Relaxed structures: Si0.65625Ge0.3125Sn0.03125/Ge on Si(001)

Each layer is strained to the substrate's lattice, and an alloy is one quasirandom cell.

A superlattice of the two layers (Ge65Si30Sn), relaxed in r2SCAN:
96
Lattice="7.682 0 0 0 7.682 0 0 0 34.2306" pbc="T T T"
Ge 0 3.842 0.712
Ge 3.841 3.844 0.718
Si 3.844 7.676 0.752
Ge 7.679 7.68 0.76
Si 1.95 7.676 2.129
Si 5.732 7.676 2.141
Ge 1.919 3.845 2.171
Ge 5.763 3.845 2.171
Si 1.918 1.88 3.511
Si 5.763 1.886 3.52
Si 1.908 5.801 3.53
Si 5.773 5.794 3.54
Si 0.003 1.877 4.842
Ge 3.836 1.908 4.934
Si 0.004 5.802 4.892
Ge 3.836 5.773 4.94
Ge 0.027 3.813 6.224
Si 0.001 0.026 6.261
Si 3.816 3.838 6.328
Si 3.841 0.001 6.358
Si 1.888 0.019 7.658
Si 5.795 0.021 7.659
Si 1.913 3.818 7.683
Ge 5.767 3.819 7.687
Si 1.81 5.77 8.973
Si 5.872 5.798 8.998
Si 1.898 1.906 9.066
Si 5.784 1.881 9.089
Si 0.005 1.906 10.442
Si 0.006 5.777 10.431
Ge 3.837 1.871 10.482
Sn 3.835 5.805 10.478
Ge 0 3.842 11.817
Ge 0.007 0.001 11.874
Si 3.834 0.09 12.041
Ge 3.842 3.752 11.974
Si 1.902 0.021 13.34
Si 5.78 0.021 13.328
Ge 1.876 3.825 13.349
Ge 5.806 3.825 13.349
Si 1.861 1.895 14.737
Si 5.82 1.891 14.732
Si 1.889 5.792 14.698
Si 5.793 5.795 14.694
Ge 3.842 1.914 16.068
Si 7.681 1.908 16.132
Ge 3.842 5.771 16.067
Si 7.681 5.779 16.08
Ge 3.841 0.001 17.538
Ge 3.842 3.843 17.521
Ge 7.681 3.856 17.489
Ge 0 7.671 17.521
Ge 1.913 3.847 18.964
Ge 5.769 3.847 18.967
Ge 1.917 7.678 18.982
Ge 5.765 7.678 18.982
Ge 1.915 1.926 20.423
Ge 5.767 1.925 20.424
Ge 1.919 5.759 20.432
Ge 5.763 5.759 20.433
Ge 0 1.923 21.885
Ge 3.841 1.924 21.875
Ge 0 5.761 21.887
Ge 3.841 5.759 21.885
Ge 0 0.001 23.339
Ge 3.841 0.003 23.335
Ge 0 3.841 23.341
Ge 3.841 3.839 23.338
Ge 1.921 0.001 24.794
Ge 5.761 0.001 24.794
Ge 1.921 3.84 24.793
Ge 5.761 3.84 24.793
Ge 1.919 1.922 26.249
Ge 5.762 1.923 26.25
Ge 1.92 5.76 26.248
Ge 5.762 5.76 26.248
Ge 0 1.925 27.707
Ge 3.841 1.923 27.701
Ge 0 5.757 27.706
Ge 3.841 5.76 27.702
Ge 0 0 29.153
Ge 3.841 0.001 29.15
Ge 0 3.841 29.173
Ge 3.84 3.841 29.16
Ge 1.922 0.001 30.604
Ge 5.76 0.001 30.603
Ge 1.927 3.84 30.627
Ge 5.754 3.84 30.624
Ge 1.927 1.909 32.073
Ge 5.755 1.91 32.07
Ge 1.926 5.773 32.069
Ge 5.756 5.772 32.066
Ge 3.842 1.883 33.542
Ge 7.681 1.908 33.514
Ge 3.842 5.796 33.534
Ge 7.681 5.773 33.51
